Relaxed structures: Pm-3m BaZrO3(100) on F-43m AlP(110)

6 cells of BaZrO3(100) on 5 of AlP(110), with [012] along [1-11]; the film is strained by +3.0% and −2.9% in the plane and +0.3% along its normal. The learned potential PET-MAD placed the film on the substrate, for up to three pairs of terminations. DFT then relaxed up to 6 Å on each side of the interface, with the rest of the substrate held and the rest of the film rigid, and the same atoms of each slab alone.

The interface (50 Al, 30 Ba, 90 O, 50 P and 30 Zr atoms), relaxed in r2SCAN+rVV10:
250
Lattice="-7.7267 5.4636 0 -3.8633 -10.9272 0 0 0 53.76" pbc="T T F"
P -3.868 -9.705 7.404
P -7.732 -4.241 7.404
P -3.868 -4.241 7.404
P -7.732 1.223 7.404
P -3.868 1.223 7.404
Al -5.799 -8.601 8.012
Al -9.663 -3.137 8.012
Al -5.799 -3.137 8.012
Al -1.936 -3.137 8.012
Al -5.799 2.326 8.012
Al -3.864 -10.924 9.427
Al -7.728 -5.461 9.427
Al -3.864 -5.461 9.427
Al -7.728 0.003 9.427
Al -3.864 0.003 9.427
P -5.797 -6.829 9.521
P -9.66 -1.365 9.521
P -5.797 -1.365 9.521
P -1.934 -1.365 9.521
P -5.797 4.099 9.521
P -3.863 -9.585 11.42
P -7.727 -4.122 11.42
P -3.863 -4.122 11.42
P -7.727 1.342 11.42
P -3.863 1.342 11.42
Al -5.794 -8.21 11.459
Al -9.657 -2.747 11.459
Al -5.794 -2.747 11.459
Al -1.93 -2.747 11.459
Al -5.794 2.717 11.459
P -5.795 -6.83 13.366
Al -7.727 -5.464 13.366
Al -3.863 -5.464 13.366
P -9.658 -1.366 13.366
P -5.795 -1.366 13.366
P -1.932 -1.366 13.366
Al -7.727 0 13.366
Al -3.863 0 13.366
Al 0 0 13.366
P -5.795 4.098 13.366
P -3.863 -9.561 15.298
Al -5.795 -8.195 15.298
P -7.727 -4.098 15.298
P -3.863 -4.098 15.298
Al -9.658 -2.732 15.298
Al -5.795 -2.732 15.298
Al -1.932 -2.732 15.298
P -7.727 1.366 15.298
P -3.863 1.366 15.298
Al -5.795 2.732 15.298
P -5.795 -6.83 17.23
Al -7.727 -5.464 17.23
Al -3.863 -5.464 17.23
P -9.658 -1.366 17.23
P -5.795 -1.366 17.23
P -1.932 -1.366 17.23
Al -7.727 0 17.23
Al -3.863 0 17.23
Al 0 0 17.23
P -5.795 4.098 17.23
P -3.863 -9.561 19.161
Al -5.795 -8.195 19.161
P -7.727 -4.098 19.161
P -3.863 -4.098 19.161
Al -9.658 -2.732 19.161
Al -5.795 -2.732 19.161
Al -1.932 -2.732 19.161
P -7.727 1.366 19.161
P -3.863 1.366 19.161
Al -5.795 2.732 19.161
Al -7.745 -5.535 21.023
P -5.794 -6.865 21.111
Al -3.869 -5.474 21.072
P -9.665 -1.362 21.077
P -1.942 -1.362 21.095
P -5.802 -1.344 21.092
Al -3.867 0.019 21.088
Al -0.017 0.001 21.117
P -5.832 4.046 21.13
Al -7.746 0.03 21.152
P -7.773 -4.063 22.856
P -3.84 -4.095 22.978
Al -9.739 -2.757 22.985
Al -5.81 -2.802 22.963
Al -1.943 -2.703 23.046
P -3.872 1.417 23.049
P -3.907 -9.613 23.087
Al -5.748 -8.151 23.128
Al -5.866 2.725 23.136
P -7.79 1.33 23.188
Al -7.692 -5.734 24.404
Al -3.934 -0.424 24.451
Al -3.681 -5.532 24.84
P -5.897 -1.517 24.907
P -9.66 -6.776 25.029
P -9.725 -1.698 25.014
Al -3.946 -10.859 25.139
P -5.773 -6.791 25.059
P -1.949 -1.442 25.094
Al -7.888 -0.225 25.061
O -3.496 -4.652 26.346
O -4.131 -9.997 26.684
O -7.761 0.373 26.742
Zr -10.241 -3.356 27.436
Zr -8.392 -7.078 27.528
Zr -8.25 2.222 27.548
Zr -4.771 -5.443 27.634
Zr -6.449 -1.784 27.58
Zr -2.744 0.106 27.568
O -3.536 1.974 27.565
O -9.28 -5.215 27.708
O -8.359 -2.478 27.771
O -4.51 -0.72 27.779
O -3.691 -7.196 27.872
O -5.625 -3.486 27.913
O -6.489 2.901 27.865
O -6.613 -6.195 28
O -1.628 -1.625 28.04
O -8.487 1.67 29.473
O -8.497 -7.163 29.637
O -4.283 -5.172 29.613
Ba -7.581 -4.369 29.632
O -10.437 -3.539 29.577
O -6.569 -1.355 29.59
Ba -9.431 -0.802 29.625
O -2.497 0.358 29.579
Ba -5.45 1.121 29.643
Ba -7.366 4.81 29.618
Ba -5.557 -8.028 29.66
Ba -3.602 -2.556 29.655
O -1.652 -1.648 31.6
Zr -8.427 -7.101 31.692
O -3.602 -7.096 31.705
O -6.467 -6.211 31.663
O -9.371 -5.264 31.744
Zr -4.554 -5.266 31.695
Zr -10.373 -3.454 31.696
O -5.56 -3.452 31.656
O -8.447 -2.503 31.676
Zr -6.503 -1.616 31.687
O -4.52 -0.76 31.664
Zr -2.606 0.182 31.706
Zr -8.424 1.984 31.699
O -3.629 1.98 31.737
O -6.531 2.938 31.68
O -4.557 -9.833 31.772
O -2.619 -4.351 31.788
O -7.419 0.215 31.814
Ba -5.523 -8.006 33.786
O -8.421 -7.095 33.786
O -4.557 -5.274 33.786
Ba -7.455 -4.363 33.786
O -10.353 -3.453 33.786
Ba -3.592 -2.542 33.786
O -6.489 -1.631 33.786
Ba -9.387 -0.721 33.786
O -2.626 0.19 33.786
Ba -5.523 1.1 33.786
O -8.421 2.011 33.786
Ba -7.455 4.743 33.786
O -4.557 -9.827 35.889
Zr -8.421 -7.095 35.889
O -3.592 -7.095 35.889
O -6.489 -6.184 35.889
O -9.387 -5.274 35.889
Zr -4.557 -5.274 35.889
O -2.626 -4.363 35.889
Zr -10.353 -3.453 35.889
O -5.523 -3.453 35.889
O -8.421 -2.542 35.889
Zr -6.489 -1.631 35.889
O -1.66 -1.631 35.889
O -4.557 -0.721 35.889
O -7.455 0.19 35.889
Zr -2.626 0.19 35.889
Zr -8.421 2.011 35.889
O -3.592 2.011 35.889
O -6.489 2.922 35.889
Ba -5.523 -8.006 37.992
O -8.421 -7.095 37.992
O -4.557 -5.274 37.992
Ba -7.455 -4.363 37.992
O -10.353 -3.453 37.992
Ba -3.592 -2.542 37.992
O -6.489 -1.631 37.992
Ba -9.387 -0.721 37.992
O -2.626 0.19 37.992
Ba -5.523 1.1 37.992
O -8.421 2.011 37.992
Ba -7.455 4.743 37.992
O -4.557 -9.827 40.094
Zr -8.421 -7.095 40.094
O -3.592 -7.095 40.094
O -6.489 -6.184 40.094
O -9.387 -5.274 40.094
Zr -4.557 -5.274 40.094
O -2.626 -4.363 40.094
Zr -10.353 -3.453 40.094
O -5.523 -3.453 40.094
O -8.421 -2.542 40.094
Zr -6.489 -1.631 40.094
O -1.66 -1.631 40.094
O -4.557 -0.721 40.094
O -7.455 0.19 40.094
Zr -2.626 0.19 40.094
Zr -8.421 2.011 40.094
O -3.592 2.011 40.094
O -6.489 2.922 40.094
Ba -5.519 -8.005 42.16
O -8.423 -7.098 42.184
O -4.56 -5.276 42.184
Ba -7.45 -4.363 42.16
O -10.355 -3.455 42.184
Ba -3.587 -2.542 42.16
O -6.492 -1.634 42.184
Ba -9.382 -0.721 42.16
O -2.628 0.187 42.184
Ba -5.519 1.101 42.16
O -8.423 2.009 42.184
Ba -7.45 4.743 42.16
O -4.561 -9.835 44.323
Zr -8.418 -7.095 44.337
O -3.607 -7.105 44.295
O -6.493 -6.193 44.323
O -9.403 -5.284 44.295
Zr -4.555 -5.274 44.337
O -2.629 -4.371 44.323
Zr -10.35 -3.453 44.337
O -5.539 -3.463 44.295
O -8.424 -2.55 44.323
Zr -6.486 -1.631 44.337
O -1.676 -1.642 44.295
O -4.561 -0.729 44.323
O -7.471 0.18 44.295
Zr -2.623 0.19 44.337
Zr -8.418 2.011 44.337
O -3.608 2.001 44.295
O -6.493 2.913 44.323
Ba -5.513 -8.003 46.23
Ba -7.444 -4.361 46.23
Ba -3.581 -2.539 46.23
Ba -9.376 -0.718 46.23
Ba -5.513 1.103 46.23
Ba -7.444 4.745 46.23
O -8.431 -7.103 46.379
O -4.568 -5.282 46.379
O -10.363 -3.46 46.379
O -6.499 -1.639 46.379
O -2.636 0.182 46.379
O -8.431 2.003 46.379

The strained slab of Pm-3m BaZrO3(100) alone (30 Ba, 90 O and 30 Zr atoms), relaxed in r2SCAN+rVV10:
150
Lattice="-7.7267 5.4636 0 -3.8633 -10.9272 0 0 0 32" pbc="T T F"
O -3.637 -7.119 6.559
O -9.432 -5.298 6.559
O -5.569 -3.477 6.559
O -1.706 -1.656 6.559
O -7.501 0.166 6.559
O -3.637 1.987 6.559
O -4.602 -9.851 6.701
Zr -8.469 -7.117 6.667
O -6.534 -6.209 6.701
Zr -4.605 -5.296 6.667
O -2.67 -4.388 6.701
Zr -10.4 -3.475 6.667
O -8.465 -2.566 6.701
Zr -6.537 -1.654 6.667
O -4.602 -0.745 6.701
Zr -2.674 0.167 6.667
Zr -8.469 1.989 6.667
O -6.534 2.897 6.701
Ba -5.567 -8.027 8.576
O -8.467 -7.119 8.65
O -4.603 -5.298 8.65
Ba -7.499 -4.385 8.576
O -10.398 -3.477 8.65
Ba -3.636 -2.564 8.576
O -6.535 -1.655 8.65
Ba -9.431 -0.743 8.576
O -2.672 0.166 8.65
Ba -5.567 1.079 8.576
O -8.467 1.987 8.65
Ba -7.499 4.721 8.576
O -4.604 -9.851 10.773
Zr -8.469 -7.116 10.773
O -3.642 -7.119 10.752
O -6.536 -6.209 10.773
O -9.437 -5.298 10.752
Zr -4.606 -5.295 10.773
O -2.672 -4.387 10.773
Zr -10.401 -3.474 10.773
O -5.574 -3.477 10.752
O -8.467 -2.566 10.773
Zr -6.537 -1.653 10.773
O -1.711 -1.656 10.752
O -4.604 -0.745 10.773
O -7.506 0.166 10.752
Zr -2.674 0.168 10.773
Zr -8.469 1.99 10.773
O -3.642 1.987 10.752
O -6.536 2.897 10.773
Ba -5.569 -8.027 12.848
O -8.467 -7.117 12.848
O -4.603 -5.295 12.848
Ba -7.501 -4.385 12.848
O -10.398 -3.474 12.848
Ba -3.638 -2.564 12.848
O -6.535 -1.653 12.848
Ba -9.432 -0.742 12.848
O -2.672 0.168 12.848
Ba -5.569 1.079 12.848
O -8.467 1.989 12.848
Ba -7.501 4.721 12.848
O -4.603 -9.848 14.951
Zr -8.467 -7.117 14.951
O -3.638 -7.117 14.951
O -6.535 -6.206 14.951
O -9.433 -5.295 14.951
Zr -4.603 -5.295 14.951
O -2.672 -4.385 14.951
Zr -10.398 -3.474 14.951
O -5.569 -3.474 14.951
O -8.467 -2.564 14.951
Zr -6.535 -1.653 14.951
O -1.706 -1.653 14.951
O -4.603 -0.742 14.951
O -7.501 0.168 14.951
Zr -2.672 0.168 14.951
Zr -8.467 1.989 14.951
O -3.638 1.989 14.951
O -6.535 2.9 14.951
Ba -5.569 -8.027 17.053
O -8.467 -7.117 17.053
O -4.603 -5.295 17.053
Ba -7.501 -4.385 17.053
O -10.398 -3.474 17.053
Ba -3.638 -2.564 17.053
O -6.535 -1.653 17.053
Ba -9.432 -0.742 17.053
O -2.672 0.168 17.053
Ba -5.569 1.079 17.053
O -8.467 1.989 17.053
Ba -7.501 4.721 17.053
O -4.603 -9.848 19.156
Zr -8.467 -7.117 19.156
O -3.638 -7.117 19.156
O -6.535 -6.206 19.156
O -9.433 -5.295 19.156
Zr -4.603 -5.295 19.156
O -2.672 -4.385 19.156
Zr -10.398 -3.474 19.156
O -5.569 -3.474 19.156
O -8.467 -2.564 19.156
Zr -6.535 -1.653 19.156
O -1.706 -1.653 19.156
O -4.603 -0.742 19.156
O -7.501 0.168 19.156
Zr -2.672 0.168 19.156
Zr -8.467 1.989 19.156
O -3.638 1.989 19.156
O -6.535 2.9 19.156
Ba -5.565 -8.027 21.221
O -8.469 -7.119 21.246
O -4.606 -5.298 21.246
Ba -7.496 -4.385 21.221
O -10.401 -3.477 21.246
Ba -3.633 -2.563 21.221
O -6.537 -1.656 21.246
Ba -9.428 -0.742 21.221
O -2.674 0.166 21.246
Ba -5.565 1.079 21.221
O -8.469 1.987 21.246
Ba -7.496 4.721 21.221
O -4.607 -9.857 23.385
Zr -8.464 -7.117 23.399
O -3.653 -7.127 23.357
O -6.539 -6.214 23.385
O -9.448 -5.306 23.357
Zr -4.601 -5.296 23.399
O -2.675 -4.393 23.385
Zr -10.396 -3.474 23.399
O -5.585 -3.484 23.357
O -8.47 -2.572 23.385
Zr -6.532 -1.653 23.399
O -1.722 -1.663 23.357
O -4.607 -0.751 23.385
O -7.517 0.158 23.357
Zr -2.669 0.168 23.399
Zr -8.464 1.989 23.399
O -3.653 1.979 23.357
O -6.539 2.892 23.385
Ba -5.558 -8.025 25.292
Ba -7.49 -4.382 25.292
Ba -3.627 -2.561 25.292
Ba -9.422 -0.74 25.292
Ba -5.558 1.081 25.292
Ba -7.49 4.724 25.292
O -8.477 -7.125 25.441
O -4.614 -5.303 25.441
O -10.409 -3.482 25.441
O -6.545 -1.661 25.441
O -2.682 0.16 25.441
O -8.477 1.981 25.441

The interface (50 Al, 30 Ba, 90 O, 50 P and 30 Zr atoms), relaxed in r2SCAN+rVV10:
250
Lattice="-7.7267 5.4636 0 -3.8633 -10.9272 0 0 0 53.76" pbc="T T F"
P -3.868 -9.705 7.115
P -7.732 -4.241 7.115
P -3.868 -4.241 7.115
P -7.732 1.223 7.115
P -3.868 1.223 7.115
Al -5.799 -8.601 7.723
Al -9.663 -3.137 7.723
Al -5.799 -3.137 7.723
Al -1.936 -3.137 7.723
Al -5.799 2.326 7.723
Al -3.864 -10.924 9.137
Al -7.728 -5.461 9.137
Al -3.864 -5.461 9.137
Al -7.728 0.003 9.137
Al -3.864 0.003 9.137
P -5.797 -6.829 9.232
P -9.66 -1.365 9.232
P -5.797 -1.365 9.232
P -1.934 -1.365 9.232
P -5.797 4.099 9.232
P -3.863 -9.585 11.131
P -7.727 -4.122 11.131
P -3.863 -4.122 11.131
P -7.727 1.342 11.131
P -3.863 1.342 11.131
Al -5.794 -8.21 11.169
Al -9.657 -2.747 11.169
Al -5.794 -2.747 11.169
Al -1.93 -2.747 11.169
Al -5.794 2.717 11.169
P -5.795 -6.83 13.077
Al -7.727 -5.464 13.077
Al -3.863 -5.464 13.077
P -9.658 -1.366 13.077
P -5.795 -1.366 13.077
P -1.932 -1.366 13.077
Al -7.727 0 13.077
Al -3.863 0 13.077
Al 0 0 13.077
P -5.795 4.098 13.077
P -3.863 -9.561 15.009
Al -5.795 -8.195 15.009
P -7.727 -4.098 15.009
P -3.863 -4.098 15.009
Al -9.658 -2.732 15.009
Al -5.795 -2.732 15.009
Al -1.932 -2.732 15.009
P -7.727 1.366 15.009
P -3.863 1.366 15.009
Al -5.795 2.732 15.009
P -5.795 -6.83 16.941
Al -7.727 -5.464 16.941
Al -3.863 -5.464 16.941
P -9.658 -1.366 16.941
P -5.795 -1.366 16.941
P -1.932 -1.366 16.941
Al -7.727 0 16.941
Al -3.863 0 16.941
Al 0 0 16.941
P -5.795 4.098 16.941
P -3.863 -9.561 18.872
Al -5.795 -8.195 18.872
P -7.727 -4.098 18.872
P -3.863 -4.098 18.872
Al -9.658 -2.732 18.872
Al -5.795 -2.732 18.872
Al -1.932 -2.732 18.872
P -7.727 1.366 18.872
P -3.863 1.366 18.872
Al -5.795 2.732 18.872
P -5.796 -6.864 20.835
Al -7.726 -5.483 20.785
Al -3.868 -5.488 20.779
P -9.662 -1.407 20.844
P -5.793 -1.378 20.816
P -1.924 -1.364 20.804
Al -7.738 -0.021 20.762
Al -3.853 0.004 20.79
P -5.801 4.093 20.802
Al -3.86 -10.901 20.855
P -7.737 -4.121 22.743
P -3.863 -4.06 22.693
P -7.729 1.412 22.661
P -3.856 1.392 22.736
Al -5.728 -8.2 22.83
Al -9.693 -2.772 22.829
Al -5.83 -2.739 22.775
Al -1.932 -2.685 22.78
Al -5.791 2.768 22.776
P -3.862 -9.626 22.868
Al -7.725 -0.373 24.098
Al -3.832 -5.787 24.23
Al -3.898 -0.443 24.164
Al -7.738 -5.893 24.267
P -5.852 -1.515 24.81
P -1.963 -1.476 24.769
P -9.632 -1.449 24.814
P -5.814 3.945 24.768
P -5.743 -6.924 24.855
Al -0.039 -0.041 24.917
O -3.909 -10.283 26.483
Ba -3.786 -7.978 27.656
O -7.024 -6.717 27.834
Ba -9.638 -6.054 27.845
O -3.078 -5.121 27.775
Ba -5.911 -4.296 27.813
Ba -4.218 1.198 27.786
O -6.774 1.755 27.822
O -8.568 -3.5 27.858
Ba -2.14 -2.617 27.862
O -4.97 -1.455 27.861
Ba -7.762 -0.748 27.866
O -5.841 -8.928 29.4
O -7.872 3.951 29.51
O -2.93 -0.639 29.742
Zr -6.826 -7.066 29.772
Zr -3.016 -5.25 29.797
O -10.748 -4.302 29.783
O -9.702 -1.57 29.807
Zr -6.895 2.075 29.797
O -4.916 2.931 29.844
O -4.915 -6.162 29.898
Zr -8.745 -3.424 29.852
O -3.953 -3.389 29.909
O -6.827 -2.493 29.946
Zr -4.923 -1.558 29.854
O -8.818 1.187 29.881
O -5.908 0.257 30.049
Zr -1.055 0.266 29.966
O -7.812 -5.248 30.107
O -1.074 0.274 31.925
Ba -3.9 -7.893 32.006
O -6.815 -7.171 31.97
Ba -9.639 -6.15 31.991
O -2.986 -5.238 31.977
Ba -5.868 -4.323 31.958
O -8.858 -3.357 31.998
Ba -2.082 -2.551 31.997
O -4.822 -1.565 32.003
Ba -7.836 -0.659 31.964
Ba -4.06 1.174 31.996
O -6.895 2.172 31.968
O -5.886 -8.861 34.067
Zr -6.851 -7.039 34.067
O -4.92 -6.129 34.067
O -7.817 -5.218 34.067
Zr -2.988 -5.218 34.067
O -10.715 -4.308 34.067
Zr -8.783 -3.397 34.067
O -3.954 -3.397 34.067
O -6.851 -2.486 34.067
O -9.749 -1.576 34.067
Zr -4.92 -1.576 34.067
O -2.988 -0.665 34.067
O -5.886 0.245 34.067
Zr -1.057 0.245 34.067
O -8.783 1.156 34.067
Zr -6.851 2.067 34.067
O -4.92 2.977 34.067
O -7.817 3.888 34.067
Ba -3.954 -7.95 36.17
O -6.851 -7.039 36.17
Ba -9.749 -6.129 36.17
O -2.988 -5.218 36.17
Ba -5.886 -4.308 36.17
O -8.783 -3.397 36.17
Ba -2.022 -2.486 36.17
O -4.92 -1.576 36.17
Ba -7.817 -0.665 36.17
O -1.057 0.245 36.17
Ba -3.954 1.156 36.17
O -6.851 2.067 36.17
O -5.886 -8.861 38.273
Zr -6.851 -7.039 38.273
O -4.92 -6.129 38.273
O -7.817 -5.218 38.273
Zr -2.988 -5.218 38.273
O -10.715 -4.308 38.273
Zr -8.783 -3.397 38.273
O -3.954 -3.397 38.273
O -6.851 -2.486 38.273
O -9.749 -1.576 38.273
Zr -4.92 -1.576 38.273
O -2.988 -0.665 38.273
O -5.886 0.245 38.273
Zr -1.057 0.245 38.273
O -8.783 1.156 38.273
Zr -6.851 2.067 38.273
O -4.92 2.977 38.273
O -7.817 3.888 38.273
Ba -3.954 -7.95 40.376
O -6.851 -7.039 40.376
Ba -9.749 -6.129 40.376
O -2.988 -5.218 40.376
Ba -5.886 -4.308 40.376
O -8.783 -3.397 40.376
Ba -2.022 -2.486 40.376
O -4.92 -1.576 40.376
Ba -7.817 -0.665 40.376
O -1.057 0.245 40.376
Ba -3.954 1.156 40.376
O -6.851 2.067 40.376
O -4.916 -6.129 42.45
O -10.711 -4.308 42.45
O -6.848 -2.486 42.45
O -2.985 -0.665 42.45
O -8.78 1.156 42.45
O -4.916 2.977 42.45
O -5.883 -8.859 42.471
Zr -6.857 -7.04 42.451
O -7.814 -5.217 42.471
Zr -2.994 -5.219 42.451
Zr -8.789 -3.398 42.451
O -3.951 -3.396 42.471
O -9.746 -1.574 42.471
Zr -4.925 -1.576 42.451
O -5.883 0.247 42.471
Zr -1.062 0.245 42.451
Zr -6.857 2.066 42.451
O -7.814 3.889 42.471
Ba -3.954 -7.951 44.648
O -6.85 -7.041 44.574
Ba -9.749 -6.129 44.648
O -2.987 -5.22 44.574
Ba -5.886 -4.308 44.648
O -8.782 -3.399 44.574
Ba -2.023 -2.487 44.648
O -4.919 -1.578 44.574
Ba -7.818 -0.666 44.648
O -1.055 0.244 44.574
Ba -3.954 1.155 44.648
O -6.85 2.065 44.574
O -4.917 -6.13 46.523
O -10.712 -4.309 46.523
O -6.849 -2.488 46.523
O -2.986 -0.666 46.523
O -8.781 1.155 46.523
O -4.917 2.976 46.523
Zr -6.853 -7.041 46.557
Zr -2.99 -5.22 46.557
Zr -8.784 -3.399 46.557
Zr -4.921 -1.578 46.557
Zr -1.058 0.244 46.557
Zr -6.853 2.065 46.557
O -5.884 -8.864 46.665
O -7.816 -5.221 46.665
O -3.953 -3.4 46.665
O -9.748 -1.579 46.665
O -5.884 0.242 46.665
O -7.816 3.885 46.665

The strained slab of Pm-3m BaZrO3(100) alone (30 Ba, 90 O and 30 Zr atoms), relaxed in r2SCAN+rVV10:
150
Lattice="-7.7267 5.4636 0 -3.8633 -10.9272 0 0 0 32" pbc="T T F"
O -6.789 -7.032 6.564
O -2.921 -5.209 6.564
O -8.725 -3.407 6.564
O -4.854 -1.569 6.564
O -0.99 0.254 6.564
O -6.793 2.057 6.564
Ba -4.043 -7.943 6.705
Ba -9.839 -6.115 6.704
Ba -5.978 -4.3 6.704
Ba -2.114 -2.48 6.705
Ba -7.909 -0.65 6.704
Ba -4.045 1.164 6.704
O -5.87 -8.846 8.648
Zr -6.876 -7.038 8.606
O -4.915 -6.121 8.625
Zr -3.013 -5.218 8.606
O -10.71 -4.302 8.63
Zr -8.807 -3.396 8.606
O -3.939 -3.382 8.648
O -6.854 -2.465 8.621
O -9.735 -1.562 8.642
Zr -4.944 -1.574 8.605
O -2.984 -0.657 8.625
Zr -1.081 0.245 8.606
O -8.779 1.161 8.63
Zr -6.875 2.068 8.606
O -4.922 2.999 8.623
O -7.803 3.901 8.644
O -7.785 -5.195 8.653
O -5.854 0.269 8.653
Ba -3.97 -7.949 10.779
O -6.842 -7.037 10.751
Ba -9.766 -6.127 10.779
O -2.978 -5.215 10.751
Ba -5.902 -4.306 10.778
O -8.774 -3.391 10.751
Ba -2.039 -2.485 10.779
O -4.91 -1.573 10.751
Ba -7.834 -0.663 10.779
O -1.046 0.249 10.751
Ba -3.971 1.158 10.778
O -6.842 2.072 10.751
O -5.887 -8.858 12.842
Zr -6.853 -7.037 12.842
O -4.921 -6.126 12.842
O -7.819 -5.215 12.842
Zr -2.99 -5.215 12.842
O -10.716 -4.305 12.842
Zr -8.785 -3.394 12.842
O -3.956 -3.394 12.842
O -6.853 -2.484 12.842
O -9.751 -1.573 12.842
Zr -4.921 -1.573 12.842
O -2.99 -0.662 12.842
O -5.887 0.248 12.842
Zr -1.058 0.248 12.842
O -8.785 1.159 12.842
Zr -6.853 2.069 12.842
O -4.921 2.98 12.842
O -7.819 3.891 12.842
Ba -3.956 -7.947 14.945
O -6.853 -7.037 14.945
Ba -9.751 -6.126 14.945
O -2.99 -5.215 14.945
Ba -5.887 -4.305 14.945
O -8.785 -3.394 14.945
Ba -2.024 -2.484 14.945
O -4.921 -1.573 14.945
Ba -7.819 -0.662 14.945
O -1.058 0.248 14.945
Ba -3.955 1.159 14.945
O -6.853 2.069 14.945
O -5.887 -8.858 17.048
Zr -6.853 -7.037 17.048
O -4.921 -6.126 17.048
O -7.819 -5.215 17.048
Zr -2.99 -5.215 17.048
O -10.716 -4.305 17.048
Zr -8.785 -3.394 17.048
O -3.956 -3.394 17.048
O -6.853 -2.484 17.048
O -9.751 -1.573 17.048
Zr -4.921 -1.573 17.048
O -2.99 -0.662 17.048
O -5.887 0.248 17.048
Zr -1.058 0.248 17.048
O -8.785 1.159 17.048
Zr -6.853 2.069 17.048
O -4.921 2.98 17.048
O -7.819 3.891 17.048
Ba -3.956 -7.947 19.151
O -6.853 -7.037 19.151
Ba -9.751 -6.126 19.151
O -2.99 -5.215 19.151
Ba -5.887 -4.305 19.151
O -8.785 -3.394 19.151
Ba -2.024 -2.484 19.151
O -4.921 -1.573 19.151
Ba -7.819 -0.662 19.151
O -1.058 0.248 19.151
Ba -3.955 1.159 19.151
O -6.853 2.069 19.151
O -5.884 -8.856 21.246
Zr -6.859 -7.037 21.226
O -4.918 -6.126 21.225
O -7.816 -5.214 21.246
Zr -2.995 -5.216 21.226
O -10.713 -4.305 21.225
Zr -8.79 -3.395 21.226
O -3.952 -3.393 21.246
O -6.85 -2.484 21.225
O -9.747 -1.572 21.246
Zr -4.927 -1.574 21.226
O -2.986 -0.662 21.225
O -5.884 0.25 21.246
Zr -1.063 0.247 21.226
O -8.781 1.159 21.225
Zr -6.859 2.069 21.226
O -4.918 2.98 21.225
O -7.816 3.892 21.246
O -6.852 -7.038 23.349
O -2.989 -5.217 23.349
O -8.784 -3.396 23.349
O -4.92 -1.575 23.349
O -1.057 0.246 23.349
O -6.852 2.068 23.349
Ba -3.956 -7.948 23.423
Ba -9.751 -6.127 23.423
Ba -5.887 -4.305 23.423
Ba -2.024 -2.484 23.423
Ba -7.819 -0.663 23.423
Ba -3.956 1.158 23.423
Zr -6.854 -7.038 25.332
O -4.919 -6.127 25.298
Zr -2.991 -5.217 25.332
O -10.714 -4.306 25.298
Zr -8.786 -3.396 25.332
O -6.851 -2.485 25.298
Zr -4.923 -1.575 25.332
O -2.987 -0.664 25.298
Zr -1.059 0.246 25.332
O -8.782 1.157 25.298
Zr -6.854 2.068 25.332
O -4.919 2.979 25.298
O -5.886 -8.861 25.44
O -7.817 -5.219 25.44
O -3.954 -3.397 25.44
O -9.749 -1.576 25.44
O -5.886 0.245 25.44
O -7.818 3.887 25.44
